Relaxed structures from a DFT study of an adlayer of CH3C on Ru(10-11)

They can include metastable forms and reference structures, such as a clean host or a free molecule. Learned potentials proposed many of the starting structures, and made any amorphous part.

A slab (C14H21Ru56), relaxed in rev-vdW-DF2 with the first 28 atoms held:
91
Lattice="9.7555 0 0 -4.8777 9.4871 0 0 0 22.5" pbc="T T F"
Ru 3.493 0 6
Ru 8.371 1.355 6
Ru 3.493 2.711 6
Ru -1.385 4.066 6
Ru 3.493 5.421 6
Ru -1.385 6.777 6
Ru 3.493 8.132 6
Ru 0.866 0 6.343
Ru 5.743 1.355 6.343
Ru 0.866 2.711 6.343
Ru 5.744 4.066 6.343
Ru 0.866 5.421 6.343
Ru 5.744 6.777 6.343
Ru 0.866 8.132 6.343
Ru 7.241 0 8.058
Ru 2.363 1.355 8.058
Ru 7.241 2.711 8.058
Ru 2.363 4.066 8.058
Ru -2.515 5.421 8.058
Ru 2.363 6.777 8.058
Ru -2.515 8.132 8.058
Ru 4.614 0 8.401
Ru -0.264 1.355 8.401
Ru 4.614 2.711 8.401
Ru -0.264 4.066 8.401
Ru 4.614 5.421 8.401
Ru -0.264 6.777 8.401
Ru 4.614 8.132 8.401
Ru 1.221 0.013 10.132
Ru 1.231 2.725 10.097
Ru 6.107 4.059 10.092
Ru 1.209 5.421 10.137
Ru 6.104 6.774 10.125
Ru 1.224 8.134 10.107
Ru 6.085 1.347 10.164
Ru 3.464 1.352 10.434
Ru -1.41 5.438 10.411
Ru 3.469 9.469 10.421
Ru 8.356 2.703 10.493
Ru 3.489 4.079 10.474
Ru 3.464 6.785 10.465
Ru -1.393 8.134 10.502
Ru 0.077 1.382 12.244
Ru 0.064 4.098 12.232
Ru 4.982 5.472 12.154
Ru 0.11 6.779 12.228
Ru 0.078 9.445 12.247
Ru 4.954 2.668 12.271
Ru 4.922 8.148 12.269
Ru 2.403 5.398 12.445
Ru -2.53 6.793 12.45
Ru -2.526 9.452 12.44
Ru 7.249 1.397 12.507
Ru 2.344 2.731 12.451
Ru 7.157 4.078 12.479
Ru 2.389 8.15 12.507
C 3.667 1.325 13.391
C -1.171 5.463 13.393
C 3.767 6.636 13.403
C 8.673 0.114 13.469
C 0.722 2.769 13.649
C 0.726 8.115 13.675
C 6.404 2.714 13.767
C 3.505 1.214 14.891
C -1.301 5.626 14.892
C 3.979 6.369 14.884
C 8.808 0.09 14.973
H 4.175 5.294 15.05
H 2.659 0.539 15.141
C 0.641 2.902 15.132
H -1.822 6.573 15.142
C 0.656 8.117 15.16
C 6.316 2.733 15.257
H -1.894 4.821 15.346
H 4.85 6.922 15.273
H -4.784 9.369 15.278
H 4.391 0.798 15.381
H 8.519 1.056 15.412
H 3.289 2.191 15.352
H -0.319 5.655 15.39
H 3.296 8.808 15.435
H -0.394 3.09 15.46
H 1.254 3.757 15.47
H 3.103 6.641 15.497
H -0.381 8.129 15.531
H 5.571 3.466 15.615
H 1.143 7.22 15.582
H 1.175 8.996 15.577
H 6.046 1.749 15.668
H 0.999 2.003 15.655
H 7.287 3 15.707

A slab (C16H24Ru56), relaxed in rev-vdW-DF2 with the first 28 atoms held:
96
Lattice="9.7555 0 0 -4.8777 9.4871 0 0 0 22.5" pbc="T T F"
Ru 3.493 0 6
Ru 8.371 1.355 6
Ru 3.493 2.711 6
Ru -1.385 4.066 6
Ru 3.493 5.421 6
Ru -1.385 6.777 6
Ru 3.493 8.132 6
Ru 0.866 0 6.343
Ru 5.743 1.355 6.343
Ru 0.866 2.711 6.343
Ru 5.744 4.066 6.343
Ru 0.866 5.421 6.343
Ru 5.744 6.777 6.343
Ru 0.866 8.132 6.343
Ru 7.241 0 8.058
Ru 2.363 1.355 8.058
Ru 7.241 2.711 8.058
Ru 2.363 4.066 8.058
Ru -2.515 5.421 8.058
Ru 2.363 6.777 8.058
Ru -2.515 8.132 8.058
Ru 4.614 0 8.401
Ru -0.264 1.355 8.401
Ru 4.614 2.711 8.401
Ru -0.264 4.066 8.401
Ru 4.614 5.421 8.401
Ru -0.264 6.777 8.401
Ru 4.614 8.132 8.401
Ru 1.211 0.008 10.144
Ru 1.213 2.709 10.095
Ru 1.209 5.418 10.142
Ru 6.113 6.781 10.096
Ru 1.234 8.128 10.097
Ru 6.085 1.35 10.153
Ru 6.084 4.074 10.157
Ru -1.423 5.423 10.4
Ru 3.452 9.486 10.4
Ru 3.465 1.367 10.458
Ru 8.347 2.712 10.507
Ru 3.46 4.056 10.454
Ru 3.487 6.769 10.479
Ru -1.392 8.145 10.48
Ru 0.071 1.355 12.229
Ru 0.07 4.068 12.227
Ru 4.954 5.467 12.241
Ru 0.072 6.771 12.23
Ru 4.948 8.138 12.229
Ru 0.079 9.447 12.24
Ru 4.922 2.711 12.388
Ru 2.358 5.442 12.428
Ru -2.518 9.471 12.43
Ru 7.239 1.393 12.514
Ru 2.361 2.713 12.475
Ru 7.24 4.032 12.517
Ru -2.529 6.765 12.452
Ru 2.348 8.144 12.452
C 8.65 0.006 13.438
C 3.692 1.216 13.415
C 3.695 4.208 13.415
C -1.109 5.412 13.44
C 0.703 2.714 13.652
C 5.623 6.808 13.658
C 0.74 8.106 13.658
C 6.453 2.713 13.819
C 3.47 0.944 14.881
C 3.475 4.468 14.883
C -1.044 5.486 14.946
C 3.835 9.433 14.945
H 2.749 0.101 15.005
H 2.72 5.278 15.018
C 0.53 2.718 15.129
C 5.644 6.828 15.149
C 0.766 8.086 15.149
C 6.38 2.7 15.309
H -0.004 5.441 15.303
H -1.473 6.428 15.319
H 3.403 8.497 15.328
H 4.876 9.478 15.302
H 4.385 0.639 15.4
H 8.163 0.772 15.42
H 3.042 1.798 15.422
H -0.535 2.724 15.399
H 3.092 3.593 15.425
H -1.599 4.668 15.43
H 4.381 4.811 15.393
H 6.102 5.91 15.549
H 1.365 7.234 15.517
H -3.513 7.679 15.52
H 1.229 9.003 15.547
H 0.978 1.827 15.595
H 0.988 3.606 15.592
H 4.637 6.925 15.584
H -0.238 7.992 15.589
H 5.913 1.779 15.693
H 5.801 3.548 15.705
H 7.384 2.759 15.763

A slab (C16H24Ru56), relaxed in rev-vdW-DF2 with the first 28 atoms held:
96
Lattice="9.7555 0 0 -4.8777 9.4871 0 0 0 22.5" pbc="T T F"
Ru 3.493 0 6
Ru 8.371 1.355 6
Ru 3.493 2.711 6
Ru -1.385 4.066 6
Ru 3.493 5.421 6
Ru -1.385 6.777 6
Ru 3.493 8.132 6
Ru 0.866 0 6.343
Ru 5.743 1.355 6.343
Ru 0.866 2.711 6.343
Ru 5.744 4.066 6.343
Ru 0.866 5.421 6.343
Ru 5.744 6.777 6.343
Ru 0.866 8.132 6.343
Ru 7.241 0 8.058
Ru 2.363 1.355 8.058
Ru 7.241 2.711 8.058
Ru 2.363 4.066 8.058
Ru -2.515 5.421 8.058
Ru 2.363 6.777 8.058
Ru -2.515 8.132 8.058
Ru 4.614 0 8.401
Ru -0.264 1.355 8.401
Ru 4.614 2.711 8.401
Ru -0.264 4.066 8.401
Ru 4.614 5.421 8.401
Ru -0.264 6.777 8.401
Ru 4.614 8.132 8.401
Ru 1.22 0.004 10.133
Ru 6.088 1.359 10.143
Ru 1.232 2.712 10.083
Ru 6.109 4.06 10.097
Ru 6.093 6.763 10.148
Ru 1.228 8.126 10.102
Ru 1.207 5.433 10.154
Ru 3.477 1.353 10.381
Ru -1.411 5.415 10.412
Ru 3.476 6.794 10.422
Ru -1.385 2.714 10.48
Ru 3.48 4.072 10.497
Ru -1.401 8.137 10.502
Ru 3.471 9.476 10.463
Ru 4.964 0.004 12.226
Ru 0.085 1.337 12.157
Ru 4.942 2.694 12.23
Ru 0.07 6.804 12.247
Ru 0.083 4.098 12.264
Ru 4.94 5.39 12.25
Ru 7.26 1.383 12.422
Ru 7.227 4.077 12.449
Ru 4.942 8.125 12.381
Ru 2.352 0.003 12.507
Ru 2.288 2.669 12.476
Ru 2.36 5.362 12.492
Ru -2.518 6.825 12.498
Ru 2.384 8.114 12.492
C 8.599 0.155 13.386
C -1.172 5.425 13.434
C 3.795 1.338 13.453
C 3.721 6.645 13.48
C 5.606 4.024 13.654
C 0.728 8.148 13.664
C 1.533 4.017 13.763
C -3.277 8.165 13.813
C 8.546 0.643 14.82
H 7.727 1.39 14.939
C -1.216 5.399 14.944
C 3.889 1.314 14.955
C 3.696 6.589 14.984
H -0.279 1.163 15.104
C 5.59 3.96 15.142
C 0.685 8.141 15.151
H 4.935 1.356 15.295
C 1.487 3.909 15.252
H -1.253 4.37 15.339
H -2.102 5.93 15.318
H 2.856 5.981 15.345
C -3.281 8.229 15.305
H 3.445 0.404 15.374
H 3.357 2.155 15.414
H -0.347 5.898 15.385
H 4.605 6.133 15.387
H 3.595 7.581 15.445
H 6.164 3.088 15.501
H 4.569 3.873 15.542
H -0.343 8.126 15.54
H 0.837 3.079 15.579
H 6.051 4.849 15.594
H 1.206 7.259 15.554
H 1.181 9.031 15.57
H 3.472 9.337 15.559
H 2.494 3.721 15.657
H 1.124 4.823 15.744
H -2.256 8.152 15.699
H -3.702 9.179 15.673
H 5.902 7.414 15.767

A slab (C16H24Ru56), relaxed in rev-vdW-DF2 with the first 28 atoms held:
96
Lattice="9.7555 0 0 -4.8777 9.4871 0 0 0 22.5" pbc="T T F"
Ru 3.493 0 6
Ru 8.371 1.355 6
Ru 3.493 2.711 6
Ru -1.385 4.066 6
Ru 3.493 5.421 6
Ru -1.385 6.777 6
Ru 3.493 8.132 6
Ru 0.866 0 6.343
Ru 5.743 1.355 6.343
Ru 0.866 2.711 6.343
Ru 5.744 4.066 6.343
Ru 0.866 5.421 6.343
Ru 5.744 6.777 6.343
Ru 0.866 8.132 6.343
Ru 7.241 0 8.058
Ru 2.363 1.355 8.058
Ru 7.241 2.711 8.058
Ru 2.363 4.066 8.058
Ru -2.515 5.421 8.058
Ru 2.363 6.777 8.058
Ru -2.515 8.132 8.058
Ru 4.614 0 8.401
Ru -0.264 1.355 8.401
Ru 4.614 2.711 8.401
Ru -0.264 4.066 8.401
Ru 4.614 5.421 8.401
Ru -0.264 6.777 8.401
Ru 4.614 8.132 8.401
Ru 1.216 -0.001 10.086
Ru 1.221 2.71 10.14
Ru 6.117 4.074 10.08
Ru 1.238 5.415 10.101
Ru 6.08 6.785 10.139
Ru 6.104 1.361 10.168
Ru 1.214 8.137 10.184
Ru 3.461 1.343 10.448
Ru 8.333 2.724 10.4
Ru 3.52 4.037 10.449
Ru 3.447 6.757 10.431
Ru 8.356 0.014 10.475
Ru -1.397 5.439 10.467
Ru -1.412 8.151 10.453
Ru 0.073 1.358 12.203
Ru 4.96 2.753 12.236
Ru 0.067 4.013 12.162
Ru 4.956 5.41 12.218
Ru 0.07 6.769 12.23
Ru 4.928 8.146 12.212
Ru 4.915 0.021 12.395
Ru 2.357 2.768 12.422
Ru 7.244 4.054 12.436
Ru -2.513 6.747 12.414
Ru 2.353 0.012 12.467
Ru 7.261 1.293 12.528
Ru 2.313 5.429 12.49
Ru 2.297 8.069 12.708
C 3.69 1.515 13.418
C -1.094 2.731 13.411
C -1.247 8.003 13.409
C 3.959 6.779 13.453
C 0.683 0.038 13.636
C 5.641 4.074 13.652
C 1.285 6.545 13.786
C 6.45 0.077 13.864
C 3.523 1.725 14.904
C -0.898 2.988 14.895
C -1.475 7.76 14.882
C 4.099 6.747 14.951
H -1.935 6.76 15.044
C 0.459 0.138 15.105
H 2.846 2.586 15.096
C 5.693 4.074 15.141
H 0.174 3.009 15.153
H -1.315 3.966 15.187
C 1.126 6.119 15.215
H 5.166 6.818 15.216
H 9.139 0.195 15.325
H -2.155 8.495 15.325
C 6.378 0.161 15.357
H 3.082 0.857 15.411
H 4.471 1.955 15.4
H 1.815 5.29 15.45
H 0.112 5.731 15.389
H 3.724 5.814 15.389
H 0.928 1.042 15.52
H 8.377 2.224 15.527
H 6.198 3.169 15.512
H 6.264 4.94 15.519
H 3.578 7.576 15.451
H -0.55 7.767 15.469
H 4.694 4.113 15.602
H 6.506 1.197 15.711
H -4.02 8.76 15.657
H 2.298 9.05 15.831
H 0.542 9.289 15.758
H 1.325 6.922 15.945

A slab (C18H27Ru56), relaxed in rev-vdW-DF2 with the first 28 atoms held:
101
Lattice="9.7555 0 0 -4.8777 9.4871 0 0 0 22.5" pbc="T T F"
Ru 3.493 0 6
Ru 8.371 1.355 6
Ru 3.493 2.711 6
Ru -1.385 4.066 6
Ru 3.493 5.421 6
Ru -1.385 6.777 6
Ru 3.493 8.132 6
Ru 0.866 0 6.343
Ru 5.743 1.355 6.343
Ru 0.866 2.711 6.343
Ru 5.744 4.066 6.343
Ru 0.866 5.421 6.343
Ru 5.744 6.777 6.343
Ru 0.866 8.132 6.343
Ru 7.241 0 8.058
Ru 2.363 1.355 8.058
Ru 7.241 2.711 8.058
Ru 2.363 4.066 8.058
Ru -2.515 5.421 8.058
Ru 2.363 6.777 8.058
Ru -2.515 8.132 8.058
Ru 4.614 0 8.401
Ru -0.264 1.355 8.401
Ru 4.614 2.711 8.401
Ru -0.264 4.066 8.401
Ru 4.614 5.421 8.401
Ru -0.264 6.777 8.401
Ru 4.614 8.132 8.401
Ru 1.215 0.02 10.121
Ru 6.09 1.337 10.134
Ru 1.226 2.71 10.081
Ru 6.098 4.067 10.115
Ru 1.198 5.425 10.135
Ru 6.094 6.772 10.115
Ru 1.225 8.126 10.089
Ru 3.485 1.379 10.414
Ru -1.408 5.423 10.379
Ru 3.477 9.462 10.418
Ru 8.348 2.71 10.484
Ru 3.478 4.073 10.489
Ru 3.478 6.77 10.494
Ru -1.4 8.132 10.486
Ru 0.059 1.379 12.22
Ru 0.07 4.067 12.213
Ru 0.071 6.777 12.223
Ru 0.074 9.452 12.236
Ru 4.916 5.416 12.267
Ru 4.958 8.161 12.346
Ru 4.916 2.69 12.374
Ru 7.222 1.422 12.475
Ru 2.349 2.663 12.458
Ru 7.199 4.085 12.496
Ru 2.394 5.434 12.481
Ru -2.555 6.746 12.486
Ru 2.392 8.165 12.482
Ru -2.514 9.438 12.464
C -1.071 5.417 13.435
C 8.59 0.168 13.466
C 3.735 1.176 13.48
C 3.623 4.031 13.453
C 3.752 6.797 13.454
C 0.68 2.734 13.646
C 0.738 8.077 13.657
C 6.465 2.754 13.801
C -3.196 8.122 13.797
C 3.333 4.076 14.93
C -0.979 5.426 14.937
C 4.022 6.763 14.933
C 8.536 0.267 14.966
C 3.728 1.09 14.981
C 0.528 2.735 15.123
H 2.536 4.809 15.136
C 0.752 8.009 15.145
H 4.803 6.027 15.165
H 4.133 0.134 15.306
H 8.105 1.224 15.261
C 6.463 2.827 15.292
H 2.943 3.123 15.274
H 0.067 5.454 15.276
H 4.405 7.72 15.267
C -3.055 8.089 15.285
H 9.524 0.216 15.438
H 2.71 1.149 15.389
H -0.526 2.697 15.413
H -1.444 4.541 15.384
H -1.492 6.289 15.373
H 3.026 8.987 15.421
H 4.322 1.861 15.473
H 1.4 7.186 15.484
H 1.016 1.864 15.588
H 0.946 3.636 15.585
H 4.182 4.335 15.574
H 3.147 6.538 15.557
H -0.234 7.809 15.583
H -2.002 8.235 15.551
H 1.136 8.938 15.592
H 7.472 3.017 15.684
H 5.841 3.655 15.663
H -3.371 7.136 15.73
H 6.121 1.896 15.77
H -3.601 8.897 15.799

A slab (C18H27Ru56), relaxed in rev-vdW-DF2 with the first 28 atoms held:
101
Lattice="9.7555 0 0 -4.8777 9.4871 0 0 0 22.5" pbc="T T F"
Ru 3.493 0 6
Ru 8.371 1.355 6
Ru 3.493 2.711 6
Ru -1.385 4.066 6
Ru 3.493 5.421 6
Ru -1.385 6.777 6
Ru 3.493 8.132 6
Ru 0.866 0 6.343
Ru 5.743 1.355 6.343
Ru 0.866 2.711 6.343
Ru 5.744 4.066 6.343
Ru 0.866 5.421 6.343
Ru 5.744 6.777 6.343
Ru 0.866 8.132 6.343
Ru 7.241 0 8.058
Ru 2.363 1.355 8.058
Ru 7.241 2.711 8.058
Ru 2.363 4.066 8.058
Ru -2.515 5.421 8.058
Ru 2.363 6.777 8.058
Ru -2.515 8.132 8.058
Ru 4.614 0 8.401
Ru -0.264 1.355 8.401
Ru 4.614 2.711 8.401
Ru -0.264 4.066 8.401
Ru 4.614 5.421 8.401
Ru -0.264 6.777 8.401
Ru 4.614 8.132 8.401
Ru 1.224 0.002 10.085
Ru 6.111 1.367 10.148
Ru 1.222 2.702 10.138
Ru 6.115 4.072 10.086
Ru 1.229 5.415 10.132
Ru 6.081 6.778 10.142
Ru 1.223 8.134 10.164
Ru 3.485 1.329 10.407
Ru -1.401 2.735 10.402
Ru 3.454 6.773 10.412
Ru 8.368 0.018 10.472
Ru 3.503 4.038 10.466
Ru -1.387 5.421 10.487
Ru -1.402 8.159 10.457
Ru 0.071 1.346 12.206
Ru 4.956 2.736 12.245
Ru 4.931 5.415 12.215
Ru 0.088 6.8 12.223
Ru 4.935 8.148 12.204
Ru 0.113 4.012 12.282
Ru 4.949 0.029 12.381
Ru 7.247 4.056 12.439
Ru -2.52 6.754 12.405
Ru 2.378 0.04 12.459
Ru 7.264 1.313 12.484
Ru 2.393 2.753 12.46
Ru 2.286 5.468 12.605
Ru 2.32 8.1 12.661
C -1.163 2.726 13.436
C -1.271 7.991 13.365
C 3.724 1.46 13.48
C 3.986 6.791 13.48
C 0.7 0.034 13.628
C 5.621 4.084 13.639
C 1.634 3.956 13.809
C 1.293 6.754 13.818
C 6.52 0.116 13.855
H -2.846 6.929 14.404
C -1.862 7.475 14.654
C -1.143 2.897 14.935
C 3.707 1.329 14.978
C 4.106 6.797 14.977
C 0.474 0.117 15.094
C 5.616 4.106 15.127
H -1.225 3.961 15.216
H -1.282 6.731 15.198
H 9.158 0.19 15.31
C 6.521 0.287 15.339
H 4.15 0.383 15.301
C 1.727 3.821 15.295
C 0.97 6.7 15.262
H 5.163 6.804 15.285
H -2.196 8.269 15.336
H 2.683 1.316 15.361
H 7.789 2.369 15.423
H -0.225 2.511 15.38
H 3.657 5.906 15.432
H 3.628 7.673 15.436
H 0.939 1.013 15.528
H 4.231 2.144 15.492
H 6.042 3.184 15.543
H 4.602 4.21 15.538
H 6.222 4.941 15.52
H 0.282 5.87 15.466
H 6.323 1.329 15.625
H 1.759 2.771 15.605
H 0.463 7.609 15.594
H 2.663 4.276 15.657
H -4.012 8.741 15.65
H 7.494 0.003 15.769
H 0.908 4.282 15.855
H 1.851 6.561 15.901
H 0.895 9.178 15.873

A slab (C18H27Ru56), relaxed in rev-vdW-DF2 with the first 28 atoms held:
101
Lattice="9.7555 0 0 -4.8777 9.4871 0 0 0 22.5" pbc="T T F"
Ru 3.493 0 6
Ru 8.371 1.355 6
Ru 3.493 2.711 6
Ru -1.385 4.066 6
Ru 3.493 5.421 6
Ru -1.385 6.777 6
Ru 3.493 8.132 6
Ru 0.866 0 6.343
Ru 5.743 1.355 6.343
Ru 0.866 2.711 6.343
Ru 5.744 4.066 6.343
Ru 0.866 5.421 6.343
Ru 5.744 6.777 6.343
Ru 0.866 8.132 6.343
Ru 7.241 0 8.058
Ru 2.363 1.355 8.058
Ru 7.241 2.711 8.058
Ru 2.363 4.066 8.058
Ru -2.515 5.421 8.058
Ru 2.363 6.777 8.058
Ru -2.515 8.132 8.058
Ru 4.614 0 8.401
Ru -0.264 1.355 8.401
Ru 4.614 2.711 8.401
Ru -0.264 4.066 8.401
Ru 4.614 5.421 8.401
Ru -0.264 6.777 8.401
Ru 4.614 8.132 8.401
Ru 1.237 2.708 10.093
Ru 6.113 4.073 10.12
Ru 1.218 5.419 10.137
Ru 6.114 6.78 10.063
Ru 1.222 8.126 10.132
Ru 1.197 0.006 10.157
Ru 6.103 1.349 10.162
Ru 3.482 1.382 10.428
Ru 3.495 4.038 10.417
Ru -1.383 5.429 10.381
Ru 3.469 9.47 10.42
Ru -1.389 2.731 10.467
Ru 3.512 6.766 10.471
Ru -1.387 8.129 10.498
Ru 4.933 0.034 12.249
Ru 0.057 1.383 12.218
Ru 0.068 4.054 12.214
Ru 4.954 5.395 12.155
Ru 0.088 6.71 12.277
Ru 4.958 8.152 12.265
Ru 4.944 2.731 12.364
Ru 2.406 5.48 12.443
Ru -2.565 6.752 12.432
Ru 2.377 2.727 12.47
Ru 7.242 4.036 12.464
Ru -2.505 9.407 12.486
Ru 7.178 1.313 12.637
Ru 2.287 8.163 12.587
C 3.758 4.224 13.431
C -1.19 5.416 13.433
C 8.773 0.014 13.461
C 3.618 1.257 13.463
C 0.699 2.734 13.638
C 6.543 2.824 13.842
C 1.556 6.648 13.777
C -3.315 8.071 13.761
C 1.284 9.434 13.818
C 3.907 4.419 14.917
C -1.242 5.54 14.931
C 8.883 0.039 14.956
C 3.512 1.315 14.963
C 0.56 2.777 15.115
H 4.321 5.42 15.135
H 0.126 0.374 15.231
C -3.259 7.926 15.25
H 2.727 2.01 15.263
C 6.631 2.986 15.326
H -2.281 5.51 15.279
C 1.594 6.417 15.251
H -0.838 6.503 15.258
C 1.071 9.277 15.281
H 3.273 0.337 15.4
H 8.184 0.74 15.425
H 4.42 1.674 15.446
H -0.493 2.844 15.413
H 4.561 3.685 15.377
H 2.948 4.341 15.442
H 3.856 8.533 15.409
H -0.694 4.756 15.464
H 1.42 5.359 15.47
H 0.117 8.769 15.478
H 0.969 1.887 15.611
H 1.085 3.64 15.552
H 6.564 4.037 15.629
H 5.826 7.124 15.608
H -2.239 7.665 15.557
H 7.593 2.602 15.696
H 2.587 6.679 15.652
H 1.867 8.686 15.736
H 5.939 0.734 15.829
H 0.849 6.969 15.83
H -3.512 8.838 15.806
H 5.861 2.457 15.903

A slab (C18H27Ru56), relaxed in rev-vdW-DF2 with the first 28 atoms held:
101
Lattice="9.7555 0 0 -4.8777 9.4871 0 0 0 22.5" pbc="T T F"
Ru 3.493 0 6
Ru 8.371 1.355 6
Ru 3.493 2.711 6
Ru -1.385 4.066 6
Ru 3.493 5.421 6
Ru -1.385 6.777 6
Ru 3.493 8.132 6
Ru 0.866 0 6.343
Ru 5.743 1.355 6.343
Ru 0.866 2.711 6.343
Ru 5.744 4.066 6.343
Ru 0.866 5.421 6.343
Ru 5.744 6.777 6.343
Ru 0.866 8.132 6.343
Ru 7.241 0 8.058
Ru 2.363 1.355 8.058
Ru 7.241 2.711 8.058
Ru 2.363 4.066 8.058
Ru -2.515 5.421 8.058
Ru 2.363 6.777 8.058
Ru -2.515 8.132 8.058
Ru 4.614 0 8.401
Ru -0.264 1.355 8.401
Ru 4.614 2.711 8.401
Ru -0.264 4.066 8.401
Ru 4.614 5.421 8.401
Ru -0.264 6.777 8.401
Ru 4.614 8.132 8.401
Ru 1.21 0.014 10.132
Ru 6.102 1.34 10.126
Ru 1.226 2.719 10.126
Ru 1.225 5.426 10.102
Ru 6.126 6.778 10.098
Ru 1.234 8.113 10.106
Ru 6.113 4.071 10.163
Ru 3.481 1.396 10.419
Ru -1.386 5.422 10.435
Ru 3.476 9.458 10.403
Ru 8.349 2.692 10.474
Ru 3.479 4.051 10.457
Ru 3.509 6.777 10.47
Ru -1.4 8.154 10.47
Ru 0.063 1.371 12.216
Ru 4.935 5.39 12.207
Ru 0.053 9.472 12.205
Ru 0.127 4.065 12.276
Ru 0.121 6.779 12.278
Ru 4.967 8.173 12.265
Ru 4.953 2.692 12.39
Ru 2.384 5.433 12.424
Ru 2.348 8.158 12.441
Ru 7.253 1.383 12.466
Ru 2.39 2.692 12.503
Ru -2.603 6.79 12.537
Ru -2.508 9.444 12.454
Ru 7.211 4.025 12.587
C 3.681 9.437 13.432
C 3.683 1.252 13.472
C 3.765 4.217 13.453
C 0.694 8.248 13.643
C 0.67 2.615 13.656
C 0.76 5.42 13.654
C 6.506 2.581 13.844
C -3.338 8.235 13.782
C -2.595 5.414 13.917
C 3.934 4.493 14.928
C 3.535 9.158 14.912
C 3.554 1.304 14.972
C 0.367 2.548 15.117
C 0.984 5.449 15.124
H 3.489 8.07 15.097
C 0.521 8.343 15.119
H 2.637 1.829 15.248
H 4.979 4.359 15.216
H 3.673 5.537 15.165
H 7.497 0.113 15.307
C 6.587 2.408 15.324
C -3.385 8.322 15.269
H 3.477 0.31 15.417
H -0.017 1.561 15.386
H -0.401 3.286 15.383
C -2.433 5.446 15.392
H 1.731 6.208 15.377
H -0.426 7.874 15.431
H 0.486 9.389 15.433
H 9.23 0.038 15.538
H 4.371 1.835 15.467
H 1.398 4.508 15.476
H 6.228 1.421 15.641
H 3.327 3.842 15.575
H -3.594 9.344 15.61
H 7.633 2.467 15.653
H 0.077 5.66 15.708
H -1.792 6.283 15.696
H 5.623 7.645 15.713
H 1.326 7.877 15.695
H -2.409 8.058 15.7
H 1.229 2.732 15.778
H -1.984 4.524 15.782
H 6.02 3.146 15.909
H 6.358 5.593 15.905

A slab (C20H30Ru56), relaxed in rev-vdW-DF2 with the first 28 atoms held:
106
Lattice="9.7555 0 0 -4.8777 9.4871 0 0 0 22.5" pbc="T T F"
Ru 3.493 0 6
Ru 8.371 1.355 6
Ru 3.493 2.711 6
Ru -1.385 4.066 6
Ru 3.493 5.421 6
Ru -1.385 6.777 6
Ru 3.493 8.132 6
Ru 0.866 0 6.343
Ru 5.743 1.355 6.343
Ru 0.866 2.711 6.343
Ru 5.744 4.066 6.343
Ru 0.866 5.421 6.343
Ru 5.744 6.777 6.343
Ru 0.866 8.132 6.343
Ru 7.241 0 8.058
Ru 2.363 1.355 8.058
Ru 7.241 2.711 8.058
Ru 2.363 4.066 8.058
Ru -2.515 5.421 8.058
Ru 2.363 6.777 8.058
Ru -2.515 8.132 8.058
Ru 4.614 0 8.401
Ru -0.264 1.355 8.401
Ru 4.614 2.711 8.401
Ru -0.264 4.066 8.401
Ru 4.614 5.421 8.401
Ru -0.264 6.777 8.401
Ru 4.614 8.132 8.401
Ru 6.099 1.374 10.118
Ru 1.221 2.693 10.115
Ru 6.103 4.069 10.065
Ru 6.075 6.776 10.133
Ru -3.655 9.484 10.065
Ru 1.221 5.419 10.168
Ru 1.219 8.134 10.17
Ru 8.363 0.02 10.448
Ru 3.478 1.323 10.406
Ru -1.395 2.744 10.409
Ru 3.487 4.046 10.447
Ru 3.447 6.776 10.414
Ru -1.4 5.434 10.489
Ru -1.402 8.121 10.491
Ru 0.056 1.329 12.191
Ru 4.935 2.739 12.193
Ru 4.94 5.399 12.196
Ru 4.94 8.154 12.197
Ru 2.353 0.048 12.441
Ru 4.909 0.034 12.362
Ru 7.233 1.283 12.431
Ru 2.352 2.784 12.429
Ru 0.033 4.033 12.362
Ru 7.232 4.02 12.443
Ru 0.048 6.779 12.416
Ru -2.492 6.778 12.462
Ru 2.311 5.454 12.65
Ru 2.311 8.104 12.65
C 3.699 1.536 13.433
C -1.18 2.532 13.435
C -1.248 5.382 13.469
C 4.03 6.774 13.453
C -1.25 8.173 13.471
C 0.703 0.012 13.635
C 5.584 4.055 13.635
C 6.441 0.118 13.817
C 1.565 3.955 13.817
C 1.429 6.779 13.92
C 3.595 1.704 14.92
C 8.473 2.369 14.922
C 4.326 6.781 14.923
C -1.437 5.37 14.953
C -1.424 8.189 14.956
C 0.582 0.048 15.116
C 5.455 4.024 15.116
H 5.418 6.788 15.061
H 8.462 1.314 15.16
H 3.573 2.76 15.152
H -2.351 5.904 15.235
C 6.371 0.264 15.3
H 2.659 1.298 15.311
H 7.531 2.766 15.31
C 1.491 3.809 15.3
H -1.554 4.365 15.34
H -2.34 7.666 15.251
H -1.524 9.196 15.343
H 4.422 4.194 15.44
C 1.528 6.777 15.41
H 3.928 7.656 15.443
H 4.429 9.362 15.448
H 0.877 1.023 15.526
H 4.411 1.276 15.501
H -0.473 2.811 15.503
H 5.752 3.052 15.531
H -0.624 5.828 15.512
H 3.938 5.907 15.451
H -0.609 7.722 15.504
H 6.244 1.311 15.594
H 1.361 2.762 15.592
H 6.057 4.791 15.615
H -3.688 8.773 15.613
H 2.424 4.135 15.789
H 0.677 4.387 15.751
H 2.088 5.916 15.772
H 2.071 7.646 15.777
H 0.679 9.175 15.754
H 2.428 9.423 15.786
H 0.584 6.765 15.967
